Relaxed structures from a DFT study of a free-standing (110) film of 6 cation layers cut from rutile (P42/mnm) TiO2; 2×1 cell, bare

They can include metastable forms, forms that only their symmetry keeps from distorting, and reference structures, such as a clean host or a free molecule. Many lattices were held, and may come from another functional. Learned potentials proposed many of the starting structures, and made any amorphous part.

A film (48 O and 24 Ti atoms), relaxed in r2SCAN+rVV10:
72
Lattice="5.9013 0 0 0 6.4826 0 0 0 33" pbc="T T F"
O 0 3.235 7.019
O 2.95 3.235 7.019
Ti 1.475 3.235 8.077
Ti 4.425 3.235 8.077
O 1.475 1.216 8.199
O 4.426 1.216 8.199
O 1.475 5.255 8.2
O 4.426 5.255 8.2
Ti 2.95 6.476 8.543
Ti 5.901 6.476 8.543
O 0 3.236 9.567
O 2.95 3.236 9.567
O 0 6.479 10.331
O 2.95 6.479 10.331
Ti -0.001 3.24 11.382
Ti 2.95 3.24 11.382
O 1.475 1.955 11.572
O 4.426 1.955 11.572
O 1.475 4.521 11.57
O 4.425 4.521 11.57
Ti 1.475 0 11.74
Ti 4.425 0 11.74
O 0 6.479 12.885
O 2.95 6.479 12.885
O 2.95 3.239 13.57
O 5.9 3.239 13.57
Ti 1.475 3.239 14.738
Ti 4.425 3.239 14.738
O 1.474 1.263 14.868
O 4.424 1.263 14.868
O 1.474 5.215 14.87
O 4.425 5.215 14.87
Ti 2.949 6.48 15.029
Ti 5.9 6.482 15.029
O 2.949 3.239 16.119
O 5.899 3.239 16.119
O 2.949 0 16.881
O 5.899 0 16.881
Ti 2.949 3.242 17.971
Ti 5.9 3.242 17.971
O 1.473 1.976 18.131
O 4.424 1.976 18.131
O 1.472 4.506 18.13
O 4.423 4.506 18.13
Ti 1.473 0.001 18.262
Ti 4.423 0.001 18.262
O 2.948 0 19.43
O 5.899 0 19.43
O 2.947 3.242 20.115
O 5.898 3.242 20.115
Ti 1.472 3.242 21.26
Ti 4.423 3.242 21.26
O 1.472 1.284 21.428
O 4.423 1.284 21.428
O 1.472 5.2 21.429
O 4.423 5.2 21.429
Ti 2.947 0.001 21.618
Ti 5.897 0.001 21.618
O 2.947 3.241 22.669
O 5.898 3.241 22.669
O 2.948 0 23.433
O 5.898 0 23.433
Ti 2.947 3.241 24.457
Ti 5.898 3.241 24.457
O 1.472 2.019 24.8
O 4.423 2.019 24.8
O 1.472 4.463 24.8
O 4.423 4.463 24.8
Ti 1.471 0 24.923
Ti 4.422 0 24.923
O 2.947 0 25.981
O 5.898 0 25.981
